Relaxed crystal structures

Sn5O6 (P2/c), relaxed in r2SCAN+rVV10:
{"group": "P2/c", "cell": {"a": 12.698, "b": 5.509, "c": 5.339, "beta": 104.06}, "sites": [["Sn", "2e", 0, 0.1789, 0.25], ["Sn", "4g", 0.1967, 0.3007, 0.8372], ["Sn", "4g", 0.4079, 0.2492, 0.4466], ["O", "4g", 0.1106, 0.4089, 0.4656], ["O", "4g", 0.091, 0.0906, 0.9862], ["O", "2f", 0.5, 0.0006, 0.25], ["O", "2f", 0.5, 0.4999, 0.25]]}

Sn5O8 (Pca21), relaxed in r2SCAN+rVV10:
{"group": "Pca2_1", "cell": {"a": 5.638, "b": 24.136, "c": 5.278}, "sites": [["Sn", "4a", 0.9164, 0.0491, 0.2516], ["Sn", "4a", 0.4167, 0.1472, 0.252], ["Sn", "4a", 0.9215, 0.2458, 0.25], ["Sn", "4a", 0.056, 0.3452, 0.7743], ["Sn", "4a", -0.0044, 0.4533, 0.2821], ["O", "4a", 0.6433, 0.004, 0.424], ["O", "4a", 0.1435, 0.1022, 0.0798], ["O", "4a", 0.6443, 0.0944, 0.0782], ["O", "4a", 0.6401, 0.2016, 0.4188], ["O", "4a", 0.1445, 0.1927, 0.4263], ["O", "4a", 0.1544, 0.3016, 0.1024], ["O", "4a", 0.8392, 0.2928, 0.5654], ["O", "4a", 0.7506, 0.5011, 0.5317]]}

Sn9O14 (P2/c), relaxed in r2SCAN+rVV10:
{"group": "P2/c", "cell": {"a": 21.983, "b": 5.626, "c": 5.285, "beta": 97.81}, "sites": [["Sn", "2e", 0, 0.1665, 0.25], ["Sn", "4g", 0.1088, 0.6668, 0.3111], ["Sn", "4g", 0.2182, 0.1718, 0.3751], ["Sn", "4g", 0.3283, 0.3049, 0.9118], ["Sn", "4g", 0.4482, 0.2493, 0.4705], ["O", "4g", 0.0589, 0.3935, 0.4553], ["O", "4g", 0.0502, 0.8942, 0.4516], ["O", "4g", 0.1691, 0.8901, 0.1784], ["O", "4g", 0.1592, 0.3945, 0.1652], ["O", "4g", 0.28, 0.4052, 0.5571], ["O", "4g", 0.2703, 0.0885, 0.0898], ["O", "2f", 0.5, 0.001, 0.25], ["O", "2f", 0.5, 0.4999, 0.25]]}

Sn5O8 (P21/c), relaxed in r2SCAN+rVV10:
{"group": "P2_1/c", "cell": {"a": 13.504, "b": 4.79, "c": 5.739, "beta": 83.68}, "sites": [["Sn", "2a", 0, 0, 0], ["Sn", "4e", 0.1964, 0.0012, 0.6347], ["Sn", "4e", 0.3951, 0.0025, 0.2565], ["O", "4e", 0.0593, 0.1934, 0.6942], ["O", "4e", 0.1374, 0.693, 0.4412], ["O", "4e", 0.2563, 0.198, 0.3331], ["O", "4e", 0.3363, 0.6823, 0.0748]]}

Sn5O8 (P21/c), relaxed in r2SCAN+rVV10:
{"group": "P2_1/c", "cell": {"a": 26.951, "b": 4.774, "c": 5.74, "beta": 95.79}, "sites": [["Sn", "4e", 0.0493, 0.0001, 0.8668], ["Sn", "4e", 0.1478, -0.0002, 0.6006], ["Sn", "4e", 0.2462, 0.001, 0.3333], ["Sn", "4e", 0.3459, 0.0036, 0.0542], ["Sn", "4e", 0.5503, 0.0059, 0.3542], ["O", "4e", 0.0193, 0.8068, 0.143], ["O", "4e", 0.0792, 0.1931, 0.5907], ["O", "4e", 0.1179, 0.6933, 0.3767], ["O", "4e", 0.1776, 0.1938, 0.3248], ["O", "4e", 0.2166, 0.6938, 0.1099], ["O", "4e", 0.2763, 0.1985, 0.0619], ["O", "4e", 0.3164, 0.6832, 0.8425], ["O", "4e", 0.522, 0.8155, 0.6418]]}
